Relaxed structures from a DFT study of Si on Hf's site paired with one Hf vacancy in HfSi (Pnma)

They can include metastable forms and reference structures, such as a clean host or a free molecule. Learned potentials proposed many of the starting structures, and made any amorphous part.

A periodic cell (Hf46Si49), relaxed in r2SCAN:
95
Lattice="6.8676 0 10.4524 6.8676 0 -10.4524 6.8676 11.3133 0" pbc="T T T"
Si 13.53 10.451 -8.621
Hf 11.522 8.499 -8.488
Hf 9.112 2.818 -7.167
Hf 9.093 6.598 -7.186
Si 7.175 0.943 -7.118
Si 14.021 8.511 -7.142
Si 10.596 4.716 -5.972
Si 10.6 8.487 -5.956
Hf 5.666 2.827 -5.878
Hf 12.537 6.597 -5.893
Hf 12.534 10.373 -5.878
Si 10.505 0.944 -5.785
Hf 8.064 4.726 -4.585
Hf 14.932 8.474 -4.585
Hf 8.052 0.943 -4.543
Si 9.985 2.858 -4.461
Si 10.011 6.599 -4.502
Si 16.853 10.342 -4.461
Si 10.009 10.377 -4.496
Hf 4.643 0.943 -3.261
Si 6.572 2.834 -3.335
Hf 11.517 4.712 -3.267
Si 6.576 6.607 -3.344
Si 13.444 6.593 -3.344
Hf 11.502 8.486 -3.263
Si 13.44 10.366 -3.336
Hf 11.49 0.943 -3.247
Hf 9.097 6.605 -1.961
Hf 15.965 6.595 -1.961
Hf 9.104 10.382 -1.964
Si 7.168 0.943 -1.865
Hf 9.092 2.834 -1.941
Si 7.165 4.723 -1.89
Si 14.039 4.702 -1.881
Si 7.172 8.498 -1.881
Si 14.033 8.477 -1.89
Hf 15.96 10.366 -1.941
Si 3.74 0.943 -0.731
Si 10.59 0.943 -0.702
Hf 12.515 2.825 -0.67
Hf 5.677 2.854 -0.673
Si 3.718 4.714 -0.711
Si 10.596 4.712 -0.724
Hf 5.663 6.606 -0.661
Hf 12.531 6.594 -0.661
Si 10.586 8.486 -0.711
Si 17.464 8.488 -0.724
Hf 12.545 10.345 -0.673
Hf 19.383 10.375 -0.67
Hf 8.094 0.943 0.661
Si 3.196 2.781 0.73
Si 10.009 2.833 0.736
Hf 8.077 4.709 0.661
Hf 14.973 4.694 0.655
Si 10.008 6.586 0.723
Si 16.875 6.614 0.723
Hf 8.106 8.506 0.655
Hf 14.944 8.491 0.661
Si 10.063 10.418 0.73
Si 16.877 10.367 0.736
Si 13.53 2.749 1.832
Si 6.48 2.766 1.88
Hf 4.659 4.763 1.936
Si 6.597 6.618 1.879
Si 13.465 6.582 1.879
Hf 11.527 8.438 1.936
Si 13.347 10.434 1.88
Hf 11.493 0.943 1.966
Hf 11.522 4.701 1.965
Si 4.183 0.944 2.425
Si 7.179 0.943 3.325
Hf 9.105 2.825 3.269
Si 7.151 4.694 3.308
Si 14.022 4.689 3.311
Hf 9.093 6.602 3.266
Si 14.019 8.507 3.308
Hf 9.112 10.382 3.285
Hf 15.973 10.375 3.269
Si 10.614 0.943 4.498
Hf 5.613 2.794 4.521
Si 10.6 4.713 4.497
Si 10.597 8.484 4.48
Hf 12.481 10.406 4.521
Hf 12.537 6.603 4.559
Hf 8.062 0.943 5.854
Hf 8.069 4.703 5.871
Hf 14.937 8.497 5.871
Si 10.009 2.823 5.956
Si 10.011 6.601 5.95
Si 6.569 2.81 7.089
Si 13.437 10.39 7.089
Hf 11.502 4.714 7.189
Hf 11.517 8.488 7.185
Hf 9.104 2.817 8.489
Si 7.178 0.943 8.603

A periodic cell (Hf46Si49), relaxed in r2SCAN:
95
Lattice="6.8676 0 10.4524 6.8676 0 -10.4524 6.8676 11.3133 0" pbc="T T T"
Hf 11.51 8.473 -8.499
Si 13.445 10.373 -8.537
Hf 9.09 6.6 -7.184
Si 7.257 0.993 -7.137
Si 14.021 8.469 -7.107
Si 10.512 4.655 -5.997
Si 10.605 8.473 -5.951
Hf 5.655 2.82 -5.888
Hf 12.524 6.567 -5.881
Hf 12.537 10.363 -5.889
Hf 8.086 0.92 -4.571
Hf 8.07 4.705 -4.573
Hf 14.943 8.472 -4.576
Si 9.983 2.816 -4.525
Si 10.021 6.574 -4.514
Si 16.878 10.343 -4.471
Si 10.009 10.354 -4.507
Si 6.574 2.806 -3.357
Hf 4.635 0.926 -3.28
Hf 11.503 0.941 -3.278
Hf 11.508 4.692 -3.275
Si 6.576 6.578 -3.349
Si 13.434 6.59 -3.344
Hf 11.502 8.473 -3.266
Si 13.444 10.361 -3.344
Hf 9.101 2.816 -1.962
Hf 9.097 6.578 -1.965
Hf 15.959 6.596 -1.965
Hf 9.089 10.359 -1.967
Si 7.161 0.934 -1.877
Si 7.149 4.689 -1.89
Si 14.029 4.705 -1.892
Si 7.162 8.465 -1.891
Si 14.021 8.475 -1.886
Hf 15.957 10.355 -1.943
Si 3.739 0.918 -0.728
Si 10.595 0.931 -0.726
Hf 5.643 2.811 -0.662
Hf 12.528 2.817 -0.652
Si 3.721 4.717 -0.744
Si 10.591 4.7 -0.729
Hf 5.656 6.588 -0.658
Hf 12.523 6.592 -0.652
Si 10.573 8.488 -0.714
Si 17.462 8.478 -0.727
Hf 12.527 10.349 -0.667
Hf 19.407 10.363 -0.653
Hf 1.178 0.914 0.633
Hf 8.091 0.908 0.648
Hf 14.92 4.728 0.629
Hf 8.078 8.494 0.647
Si 9.991 2.818 0.729
Si 3.084 2.858 0.701
Hf 8.059 4.705 0.652
Si 9.997 6.587 0.722
Si 16.853 6.608 0.721
Hf 14.932 8.486 0.663
Si 16.881 10.359 0.734
Si 10.08 10.432 0.78
Si 6.551 2.759 1.878
Si 13.479 2.822 1.88
Hf 4.652 4.76 1.928
Si 6.59 6.607 1.881
Si 13.441 6.579 1.909
Si 13.343 10.419 1.908
Hf 11.503 0.941 1.953
Hf 11.498 4.697 1.95
Hf 11.503 8.467 1.951
Si 4.253 2.061 2.467
Hf 9.081 2.806 3.265
Si 14.121 4.644 3.311
Si 7.155 4.701 3.319
Hf 9.09 6.587 3.265
Si 14.019 8.492 3.313
Hf 9.081 10.341 3.286
Hf 15.982 10.352 3.268
Si 7.156 0.893 3.356
Si 3.682 0.92 4.501
Si 10.608 0.93 4.486
Si 10.595 4.699 4.484
Si 10.601 8.467 4.491
Hf 5.69 2.832 4.582
Hf 12.532 6.584 4.556
Hf 12.521 10.341 4.596
Hf 8.079 0.928 5.88
Si 10.009 2.814 5.934
Hf 8.07 4.702 5.875
Si 10.01 6.584 5.945
Hf 14.937 8.466 5.871
Si 6.577 2.814 7.121
Si 13.438 10.356 7.112
Hf 11.506 4.697 7.169
Hf 11.509 8.461 7.183
Hf 9.108 2.803 8.473
Si 7.162 0.931 8.567

A periodic cell (Hf46Si49), relaxed in r2SCAN:
95
Lattice="6.8676 0 10.4524 6.8676 0 -10.4524 6.8676 11.3133 0" pbc="T T T"
Si 13.455 10.378 -8.573
Hf 11.514 8.491 -8.508
Hf 9.096 2.809 -7.167
Hf 9.098 6.605 -7.191
Si 7.15 0.943 -7.109
Si 14.035 8.482 -7.128
Si 10.579 4.703 -5.958
Si 10.597 8.487 -5.961
Hf 5.669 2.835 -5.885
Hf 12.527 6.585 -5.896
Hf 12.537 10.364 -5.885
Si 10.533 0.943 -5.713
Hf 8.034 0.943 -4.554
Hf 8.067 4.721 -4.591
Hf 14.934 8.478 -4.591
Si 10 6.603 -4.511
Si 10.007 10.371 -4.502
Si 10.036 2.818 -4.415
Si 16.903 10.38 -4.415
Si 6.582 6.604 -3.354
Si 13.45 6.595 -3.354
Hf 4.63 0.943 -3.272
Si 6.566 2.837 -3.339
Hf 11.514 4.729 -3.279
Hf 11.504 8.481 -3.276
Si 13.433 10.362 -3.339
Hf 9.093 6.593 -1.967
Hf 15.96 6.606 -1.967
Hf 9.106 10.386 -1.962
Si 7.149 0.943 -1.877
Hf 9.056 2.831 -1.931
Si 7.155 4.726 -1.896
Si 14.033 4.694 -1.922
Si 7.166 8.505 -1.922
Si 14.023 8.473 -1.896
Hf 15.923 10.368 -1.931
Si 10.612 0.943 -0.774
Si 3.765 0.943 -0.721
Hf 12.544 2.827 -0.651
Hf 5.671 2.858 -0.673
Si 3.714 4.716 -0.733
Si 10.599 4.701 -0.743
Hf 5.661 6.611 -0.669
Hf 12.528 6.588 -0.669
Si 10.581 8.483 -0.733
Si 17.466 8.498 -0.743
Hf 12.539 10.341 -0.673
Hf 19.412 10.372 -0.651
Hf 8.082 4.706 0.649
Hf 14.963 4.686 0.639
Hf 8.095 8.513 0.639
Hf 14.95 8.493 0.649
Hf 1.224 0.943 0.652
Hf 8.094 0.943 0.661
Si 10.014 2.811 0.729
Si 10 6.587 0.71
Si 16.867 6.612 0.71
Si 16.881 10.388 0.729
Si 3.254 2.786 0.775
Si 10.122 10.413 0.775
Si 6.488 2.77 1.88
Si 13.455 2.821 1.879
Hf 11.514 4.708 1.944
Hf 4.649 4.765 1.94
Si 6.599 6.612 1.867
Si 13.466 6.587 1.867
Hf 11.516 8.434 1.94
Si 13.355 10.429 1.88
Hf 11.504 0.943 1.959
Si 4.153 0.943 2.464
Si 7.172 0.943 3.335
Hf 9.102 2.826 3.269
Si 7.149 4.689 3.307
Si 14.035 4.717 3.325
Hf 9.098 6.594 3.261
Si 14.017 8.509 3.307
Hf 9.096 10.39 3.285
Hf 15.97 10.373 3.269
Si 10.609 0.943 4.497
Hf 5.614 2.798 4.523
Si 10.597 4.712 4.491
Si 10.579 8.496 4.495
Hf 12.482 10.401 4.523
Hf 12.527 6.614 4.556
Hf 8.086 0.943 5.857
Hf 8.067 4.696 5.867
Si 10 6.596 5.942
Hf 14.934 8.503 5.867
Si 10.007 2.828 5.951
Si 6.48 2.768 7.114
Si 13.348 10.431 7.114
Hf 11.504 4.718 7.176
Hf 11.513 8.47 7.173
Hf 9.106 2.812 8.491
Si 7.134 0.943 8.556

A periodic cell (Hf46Si49), relaxed in r2SCAN:
95
Lattice="6.8676 0 10.4524 6.8676 0 -10.4524 6.8676 11.3133 0" pbc="T T T"
Si 13.461 10.389 -8.571
Hf 11.522 8.495 -8.488
Hf 9.131 2.808 -7.185
Hf 9.101 6.593 -7.18
Si 7.182 0.943 -7.077
Si 14.047 8.5 -7.109
Si 10.599 8.488 -5.953
Hf 5.653 2.827 -5.889
Si 10.6 4.705 -5.941
Hf 12.534 6.6 -5.891
Hf 12.521 10.372 -5.889
Si 10.434 0.943 -5.738
Hf 8.07 4.737 -4.57
Hf 14.938 8.462 -4.57
Si 9.91 2.826 -4.469
Si 10.018 6.608 -4.497
Si 10.006 10.371 -4.502
Si 16.778 10.373 -4.469
Si 6.658 2.755 -3.388
Si 13.525 10.444 -3.388
Hf 4.618 0.943 -3.259
Hf 11.507 4.717 -3.273
Si 6.566 6.6 -3.342
Si 13.434 6.599 -3.342
Hf 11.511 8.498 -3.259
Hf 11.498 0.943 -3.238
Hf 9.089 6.59 -1.962
Hf 15.957 6.608 -1.962
Hf 9.088 10.377 -1.965
Si 7.185 0.943 -1.881
Hf 9.088 2.844 -1.923
Si 7.138 4.699 -1.906
Si 14.028 4.715 -1.892
Si 7.16 8.484 -1.892
Si 14.006 8.5 -1.906
Hf 15.956 10.355 -1.923
Si 3.731 0.943 -0.722
Si 10.591 0.943 -0.721
Hf 5.656 2.834 -0.67
Hf 12.534 2.826 -0.664
Si 3.708 4.708 -0.719
Si 10.596 4.711 -0.725
Hf 5.658 6.593 -0.656
Hf 12.526 6.606 -0.657
Si 10.575 8.491 -0.719
Si 17.464 8.488 -0.725
Hf 12.524 10.365 -0.671
Hf 19.401 10.373 -0.664
Hf 1.187 0.943 0.628
Hf 8.095 0.943 0.663
Si 10.011 2.828 0.738
Hf 8.073 4.712 0.655
Hf 14.961 4.692 0.653
Si 9.999 6.589 0.723
Si 16.867 6.611 0.723
Hf 8.093 8.507 0.653
Hf 14.941 8.487 0.655
Si 16.879 10.371 0.737
Si 3.245 2.77 0.78
Si 10.113 10.429 0.78
Hf 11.516 0.943 1.95
Si 6.487 2.775 1.886
Si 13.461 2.81 1.882
Hf 4.646 4.763 1.95
Si 6.599 6.617 1.883
Si 13.466 6.582 1.883
Hf 11.513 8.437 1.949
Si 13.355 10.424 1.886
Hf 11.522 4.705 1.964
Si 4.362 0.945 2.544
Si 7.178 0.943 3.333
Hf 9.105 2.832 3.267
Si 7.153 4.696 3.313
Si 14.046 4.699 3.343
Hf 9.101 6.606 3.273
Si 14.02 8.503 3.313
Hf 9.132 10.391 3.267
Hf 15.973 10.367 3.267
Si 10.607 0.943 4.5
Hf 5.629 2.791 4.541
Si 10.599 4.711 4.5
Si 10.6 8.494 4.511
Hf 12.496 10.409 4.541
Hf 12.534 6.599 4.561
Hf 8.068 0.943 5.868
Hf 8.069 4.706 5.869
Hf 14.937 8.493 5.869
Si 10.006 2.828 5.951
Si 10.018 6.591 5.955
Si 6.561 2.826 7.093
Si 13.429 10.373 7.093
Hf 11.511 4.7 7.193
Hf 11.507 8.482 7.179
Si 7.159 0.943 8.547
Hf 9.088 2.822 8.488

A periodic cell (Hf46Si49), relaxed in r2SCAN:
95
Lattice="6.8676 0 10.4524 6.8676 0 -10.4524 6.8676 11.3133 0" pbc="T T T"
Si 13.456 10.369 -8.564
Hf 11.517 8.489 -8.498
Hf 9.116 2.808 -7.17
Hf 9.097 6.601 -7.185
Si 7.165 0.939 -7.112
Si 14.037 8.492 -7.117
Si 10.597 4.718 -5.967
Si 10.603 8.489 -5.956
Hf 5.686 2.827 -5.875
Hf 12.535 6.588 -5.899
Hf 12.531 10.376 -5.874
Hf 8.066 4.722 -4.574
Hf 14.943 8.467 -4.579
Hf 8.056 0.942 -4.545
Si 9.989 2.857 -4.465
Si 10.009 6.603 -4.506
Si 16.86 10.34 -4.462
Si 10.023 10.388 -4.52
Si 13.443 6.595 -3.351
Hf 4.635 0.949 -3.271
Si 6.565 2.829 -3.335
Hf 11.51 4.719 -3.277
Si 6.571 6.602 -3.345
Hf 11.502 8.483 -3.269
Si 13.436 10.364 -3.333
Hf 11.495 0.943 -3.244
Hf 9.096 6.59 -1.958
Hf 15.968 6.601 -1.971
Hf 9.093 10.375 -1.972
Si 7.153 0.945 -1.862
Hf 9.092 2.828 -1.945
Si 7.152 4.713 -1.889
Si 14.031 4.711 -1.895
Si 7.163 8.485 -1.889
Si 14.026 8.477 -1.886
Hf 15.954 10.372 -1.935
Si 3.738 0.941 -0.726
Si 10.589 0.959 -0.71
Hf 5.653 2.846 -0.662
Hf 12.536 2.825 -0.664
Si 3.708 4.709 -0.725
Si 10.594 4.693 -0.726
Hf 12.522 6.596 -0.653
Si 10.576 8.485 -0.72
Si 17.463 8.49 -0.725
Hf 12.536 10.353 -0.662
Hf 19.399 10.377 -0.651
Hf 5.661 6.593 -0.65
Hf 1.19 0.938 0.639
Hf 8.092 0.934 0.645
Hf 8.068 4.716 0.642
Hf 14.953 4.699 0.648
Si 9.999 6.586 0.73
Si 16.865 6.605 0.718
Hf 8.093 8.492 0.653
Hf 14.943 8.495 0.663
Si 16.878 10.374 0.747
Si 3.219 2.775 0.766
Si 9.99 2.836 0.784
Si 10.111 10.424 0.771
Hf 11.533 0.948 1.948
Si 6.516 2.784 1.886
Si 13.456 2.826 1.891
Hf 4.634 4.743 1.944
Hf 11.54 4.712 1.945
Si 6.595 6.592 1.906
Si 13.467 6.59 1.883
Hf 11.521 8.438 1.942
Si 13.357 10.441 1.915
Si 4.383 0.987 2.473
Si 7.285 1.021 3.318
Si 7.241 4.632 3.284
Si 14.041 4.711 3.333
Hf 9.095 6.601 3.269
Si 14.011 8.502 3.315
Hf 9.127 10.4 3.276
Hf 15.959 10.373 3.27
Si 10.531 1.011 4.447
Si 10.521 4.639 4.444
Hf 5.612 2.8 4.543
Si 10.607 8.482 4.486
Hf 12.498 10.406 4.539
Hf 12.528 6.593 4.568
Si 3.651 0.941 4.671
Hf 8.066 0.931 5.88
Si 9.983 2.825 5.932
Hf 8.067 4.71 5.873
Si 10.026 6.576 5.926
Hf 14.94 8.497 5.868
Si 6.562 2.824 7.083
Si 13.432 10.372 7.097
Hf 11.505 4.704 7.181
Hf 11.506 8.475 7.181
Hf 9.091 2.822 8.486
Si 7.162 0.944 8.556

A periodic cell (Hf46Si49), relaxed in r2SCAN:
95
Lattice="6.8676 0 10.4524 6.8676 0 -10.4524 6.8676 11.3133 0" pbc="T T T"
Si 13.54 10.448 -8.635
Hf 11.541 8.534 -8.491
Hf 9.089 2.847 -7.166
Hf 9.096 6.606 -7.188
Si 7.177 0.944 -7.098
Si 14.013 8.516 -7.11
Si 10.593 4.721 -5.954
Si 10.6 8.495 -5.956
Hf 5.655 2.832 -5.87
Hf 12.53 6.607 -5.883
Hf 12.537 10.387 -5.857
Hf 8.068 0.951 -4.551
Hf 8.069 4.722 -4.568
Hf 14.94 8.496 -4.558
Si 10.008 2.835 -4.496
Si 10.008 6.603 -4.496
Si 10.001 10.379 -4.491
Si 16.872 10.38 -4.485
Hf 4.634 0.952 -3.259
Hf 11.502 0.954 -3.286
Si 6.572 2.838 -3.328
Hf 11.511 4.72 -3.261
Si 6.593 6.624 -3.316
Si 13.443 6.609 -3.333
Hf 11.501 8.497 -3.257
Si 13.44 10.38 -3.322
Hf 9.095 6.615 -1.957
Hf 15.95 10.375 -1.957
Si 7.17 0.953 -1.872
Hf 9.105 2.83 -1.948
Si 7.169 4.719 -1.881
Si 14.04 4.719 -1.877
Hf 15.967 6.611 -1.939
Si 14.03 8.492 -1.876
Hf 9.091 10.395 -1.943
Si 7.091 8.563 -1.822
Si 10.687 0.887 -0.704
Si 3.737 0.951 -0.729
Hf 12.553 2.82 -0.663
Si 3.71 4.708 -0.697
Si 10.6 4.714 -0.722
Hf 5.66 6.601 -0.658
Hf 12.534 6.601 -0.652
Si 10.592 8.499 -0.7
Si 17.551 8.556 -0.703
Hf 12.536 10.374 -0.651
Hf 5.656 2.835 -0.649
Si 1.037 0.883 0.148
Hf 8.066 0.948 0.66
Si 3.026 2.761 0.719
Si 10.019 2.818 0.701
Hf 8.082 4.724 0.659
Hf 14.941 4.753 0.671
Si 10.028 6.593 0.73
Si 16.898 6.637 0.712
Hf 8.101 8.465 0.678
Hf 14.933 8.496 0.661
Si 9.945 10.421 0.725
Si 16.902 10.383 0.727
Si 6.57 2.839 1.877
Si 13.526 2.776 1.852
Hf 4.638 4.728 1.95
Si 6.564 6.611 1.882
Si 13.433 6.612 1.897
Si 13.434 10.375 1.882
Hf 4.66 0.951 1.959
Hf 11.496 0.953 1.983
Hf 11.523 4.696 1.963
Hf 11.508 8.486 1.96
Si 7.159 0.951 3.327
Hf 9.106 2.831 3.262
Si 7.161 4.722 3.335
Si 14.01 4.713 3.336
Hf 9.086 6.616 3.265
Si 14.031 8.495 3.341
Hf 9.097 10.365 3.292
Hf 15.967 10.382 3.264
Si 3.726 0.948 4.484
Si 10.598 0.948 4.505
Si 10.596 4.728 4.502
Si 10.591 8.493 4.506
Hf 5.659 2.838 4.56
Hf 12.534 6.61 4.583
Hf 12.526 10.376 4.557
Hf 8.068 0.946 5.86
Hf 8.073 4.732 5.883
Hf 14.95 8.492 5.882
Si 10.002 2.84 5.958
Si 10.008 6.611 5.964
Si 6.578 2.844 7.09
Si 13.412 10.347 7.094
Hf 11.504 4.726 7.2
Hf 11.502 8.481 7.184
Si 7.048 0.896 8.457
Hf 9.077 2.82 8.496

A periodic cell (Hf46Si49), relaxed in r2SCAN:
95
Lattice="6.8676 0 10.4524 6.8676 0 -10.4524 6.8676 11.3133 0" pbc="T T T"
Si 13.454 10.371 -8.569
Hf 11.515 8.484 -8.497
Hf 9.108 2.818 -7.164
Hf 9.103 6.601 -7.19
Si 7.156 0.944 -7.112
Si 14.04 8.49 -7.117
Si 10.597 4.717 -5.963
Si 10.6 8.489 -5.954
Hf 5.67 2.831 -5.886
Hf 12.54 6.59 -5.881
Hf 12.533 10.371 -5.873
Hf 8.061 4.728 -4.576
Hf 14.936 8.463 -4.573
Hf 8.049 0.939 -4.549
Si 9.977 2.856 -4.462
Si 10.004 6.602 -4.503
Si 16.852 10.342 -4.464
Si 10.005 10.379 -4.49
Hf 4.652 0.941 -3.273
Si 6.571 2.829 -3.326
Hf 11.496 4.715 -3.271
Si 6.573 6.602 -3.341
Si 13.444 6.576 -3.317
Hf 11.505 8.484 -3.27
Si 13.44 10.361 -3.33
Hf 11.479 0.947 -3.246
Hf 9.093 6.595 -1.964
Hf 15.959 6.603 -1.959
Hf 9.088 10.381 -1.956
Si 7.157 0.938 -1.863
Hf 9.088 2.826 -1.94
Si 14.123 4.646 -1.914
Si 7.16 4.719 -1.886
Si 7.156 8.485 -1.889
Si 14.022 8.477 -1.883
Hf 15.952 10.369 -1.941
Si 3.642 1.012 -0.787
Si 3.636 4.64 -0.766
Si 10.594 0.939 -0.717
Hf 5.681 2.845 -0.655
Hf 12.52 2.824 -0.658
Si 10.596 4.709 -0.731
Hf 12.528 6.589 -0.666
Si 10.584 8.484 -0.723
Si 17.472 8.487 -0.726
Hf 12.527 10.352 -0.664
Hf 19.408 10.38 -0.665
Hf 5.654 6.584 -0.649
Hf 8.101 8.511 0.649
Hf 1.196 0.933 0.654
Hf 8.1 0.939 0.661
Si 10.012 2.829 0.728
Hf 8.076 4.712 0.663
Hf 14.965 4.696 0.663
Si 10.003 6.592 0.716
Si 16.888 6.587 0.703
Hf 14.952 8.478 0.659
Si 16.883 10.366 0.733
Si 3.227 2.783 0.767
Si 10.138 10.447 0.756
Hf 11.516 0.942 1.948
Si 6.494 2.772 1.89
Si 13.449 2.825 1.87
Hf 4.658 4.748 1.947
Hf 11.518 4.71 1.948
Si 6.599 6.614 1.88
Si 13.466 6.584 1.874
Hf 11.519 8.442 1.938
Si 13.36 10.419 1.884
Si 4.271 1.014 2.411
Si 7.172 0.944 3.328
Hf 9.116 2.825 3.258
Si 7.154 4.691 3.315
Si 14.035 4.709 3.332
Hf 9.102 6.593 3.271
Si 14.022 8.501 3.312
Hf 9.117 10.392 3.269
Hf 15.975 10.373 3.27
Si 10.608 0.957 4.494
Hf 5.621 2.802 4.548
Si 10.599 4.694 4.494
Si 10.598 8.481 4.484
Hf 12.498 10.402 4.545
Hf 12.529 6.6 4.566
Si 3.644 0.943 4.654
Hf 8.063 0.939 5.848
Hf 8.064 4.707 5.853
Hf 14.933 8.503 5.872
Si 9.99 2.822 5.996
Si 10.009 6.587 5.959
Si 6.591 2.824 7.091
Si 13.435 10.392 7.122
Hf 11.52 4.704 7.181
Hf 11.509 8.478 7.177
Si 7.251 1.011 8.534

A periodic cell (Hf46Si49), relaxed in r2SCAN:
95
Lattice="6.8676 0 10.4524 6.8676 0 -10.4524 6.8676 11.3133 0" pbc="T T T"
Si 13.453 10.372 -8.569
Hf 11.518 8.477 -8.502
Hf 9.101 2.821 -7.189
Hf 9.1 6.603 -7.19
Si 7.153 0.945 -7.111
Si 14.039 8.485 -7.125
Si 10.596 4.713 -5.965
Si 10.601 8.493 -5.962
Hf 5.675 2.833 -5.877
Hf 12.535 6.593 -5.896
Hf 12.545 10.368 -5.873
Hf 8.073 0.955 -4.557
Hf 8.074 4.714 -4.574
Hf 14.941 8.481 -4.576
Si 9.992 2.847 -4.476
Si 10.008 6.606 -4.506
Si 10.013 10.377 -4.495
Si 16.864 10.354 -4.483
Hf 4.633 0.942 -3.252
Hf 11.488 0.945 -3.252
Si 6.551 2.829 -3.31
Hf 11.505 4.717 -3.274
Si 6.589 6.584 -3.328
Si 13.444 6.597 -3.347
Hf 11.512 8.491 -3.271
Si 13.46 10.39 -3.319
Hf 9.108 2.826 -1.952
Hf 9.086 6.577 -1.973
Hf 15.961 6.6 -1.959
Hf 9.09 10.381 -1.951
Hf 15.953 10.38 -1.955
Si 14.032 4.713 -1.888
Si 7.17 8.483 -1.898
Si 14.034 8.483 -1.893
Si 7.088 1.014 -1.808
Si 7.083 4.647 -1.84
Si 10.595 0.937 -0.711
Si 3.798 0.988 -0.688
Hf 12.536 2.826 -0.659
Si 3.807 4.669 -0.701
Si 10.594 4.708 -0.726
Hf 5.656 6.61 -0.663
Hf 12.525 6.6 -0.659
Si 10.57 8.471 -0.738
Si 17.455 8.492 -0.735
Hf 12.525 10.338 -0.676
Hf 19.404 10.371 -0.661
Hf 14.939 4.703 0.648
Hf 8.09 8.492 0.648
Hf 1.197 0.947 0.654
Hf 8.124 0.935 0.677
Si 10.013 2.825 0.733
Hf 8.073 4.675 0.665
Si 9.993 6.585 0.715
Si 16.865 6.597 0.692
Hf 14.942 8.494 0.662
Si 10.094 10.405 0.734
Si 16.883 10.361 0.73
Si 3.232 2.825 0.752
Si 6.433 2.752 1.854
Si 13.44 2.828 1.884
Si 6.597 6.598 1.865
Si 13.458 6.591 1.88
Hf 11.515 8.447 1.935
Si 13.338 10.444 1.88
Hf 11.509 0.936 1.958
Hf 11.505 4.715 1.957
Hf 4.635 4.778 1.965
Si 4.172 0.98 2.234
Si 7.157 0.958 3.336
Hf 9.109 2.822 3.279
Si 7.154 4.676 3.31
Si 14.034 4.715 3.332
Hf 9.094 6.589 3.262
Si 14.022 8.509 3.306
Hf 9.116 10.396 3.256
Hf 15.969 10.383 3.261
Si 10.615 0.946 4.502
Si 10.601 4.708 4.499
Si 10.597 8.485 4.478
Hf 12.508 10.391 4.548
Si 3.687 0.952 4.591
Hf 5.649 2.814 4.559
Hf 12.537 6.606 4.57
Hf 8.076 0.946 5.877
Hf 8.074 4.705 5.878
Si 10.011 6.597 5.949
Hf 14.936 8.494 5.87
Si 10.01 2.825 5.97
Si 6.568 2.824 7.106
Si 13.437 10.375 7.1
Hf 11.501 4.721 7.181
Hf 11.512 8.479 7.175
Hf 9.086 2.821 8.499
Si 7.16 0.942 8.566

A periodic cell (Hf46Si49), relaxed in r2SCAN:
95
Lattice="6.8676 0 10.4524 6.8676 0 -10.4524 6.8676 11.3133 0" pbc="T T T"
Si 7.955 1.71 -10.023
Si 13.54 10.463 -8.595
Hf 11.52 8.502 -8.486
Hf 9.082 2.796 -7.243
Hf 9.088 6.582 -7.197
Si 14.009 8.496 -7.129
Si 7.04 0.991 -7.032
Si 10.579 4.698 -5.969
Si 10.582 8.476 -5.953
Hf 12.523 6.589 -5.884
Hf 12.511 10.365 -5.875
Hf 8.086 0.932 -4.568
Hf 8.086 4.701 -4.567
Hf 14.938 8.485 -4.579
Si 10.004 2.816 -4.522
Si 10.004 6.593 -4.506
Si 10.001 10.388 -4.517
Si 16.88 10.366 -4.51
Si 6.556 2.82 -3.39
Si 6.575 6.59 -3.351
Hf 11.505 0.939 -3.277
Hf 11.495 4.712 -3.275
Si 13.433 6.599 -3.348
Hf 11.494 8.494 -3.267
Si 13.439 10.372 -3.35
Hf 4.636 0.935 -3.243
Hf 9.106 2.826 -1.954
Hf 9.095 6.6 -1.964
Hf 15.972 6.591 -1.966
Hf 9.098 10.368 -1.973
Hf 15.967 10.373 -1.97
Si 7.174 0.956 -1.886
Si 7.164 4.694 -1.886
Si 14.022 4.722 -1.896
Si 7.164 8.485 -1.881
Si 14.032 8.483 -1.895
Si 3.747 0.915 -0.731
Si 10.598 0.944 -0.718
Hf 5.677 2.82 -0.651
Si 3.735 4.718 -0.723
Si 10.595 4.714 -0.726
Hf 5.67 6.601 -0.659
Hf 12.534 6.595 -0.653
Si 10.596 8.499 -0.706
Si 17.467 8.486 -0.735
Hf 12.557 10.362 -0.66
Hf 19.392 10.37 -0.658
Hf 12.542 2.836 -0.648
Hf 14.942 8.476 0.648
Hf 8.079 0.943 0.664
Si 3.189 2.827 0.726
Si 10.002 2.831 0.744
Hf 8.078 4.716 0.662
Hf 14.948 4.731 0.656
Si 10.011 6.605 0.724
Si 16.889 6.612 0.729
Hf 8.075 8.481 0.661
Si 9.927 10.428 0.714
Si 16.873 10.36 0.723
Si 6.58 2.831 1.889
Hf 11.495 4.735 1.949
Si 6.577 6.606 1.89
Si 13.448 6.593 1.903
Si 13.459 10.361 1.881
Hf 4.688 0.921 1.952
Hf 11.462 0.916 1.968
Si 13.375 2.833 1.966
Hf 4.649 4.729 1.955
Hf 11.512 8.488 1.95
Si 7.164 0.938 3.337
Hf 9.082 2.825 3.273
Si 7.163 4.713 3.341
Hf 9.09 6.596 3.273
Si 14.038 8.482 3.335
Hf 9.086 10.358 3.272
Hf 15.97 10.377 3.28
Si 13.954 4.662 3.382
Si 3.731 0.936 4.47
Si 10.675 1.003 4.533
Si 10.681 4.653 4.526
Si 10.585 8.484 4.492
Hf 5.666 2.826 4.566
Hf 12.522 6.606 4.568
Hf 12.523 10.364 4.553
Hf 8.047 0.947 5.883
Hf 8.058 4.706 5.883
Si 10.006 6.579 5.926
Hf 14.941 8.478 5.883
Si 10.035 2.822 5.965
Si 6.564 2.825 7.117
Si 13.428 10.363 7.084
Hf 11.502 4.712 7.202
Hf 11.506 8.47 7.181
Hf 9.086 2.823 8.517
Si 7.154 0.91 8.559
